Relaxed crystal structures

GeTe (R3m), relaxed in HSEsol:
{"group": "R3m", "cell": {"a": 4.142, "c": 10.703}, "sites": [["Ge", "3a", 0, 0, 0], ["Te", "3a", 0, 0, 0.4685]]}
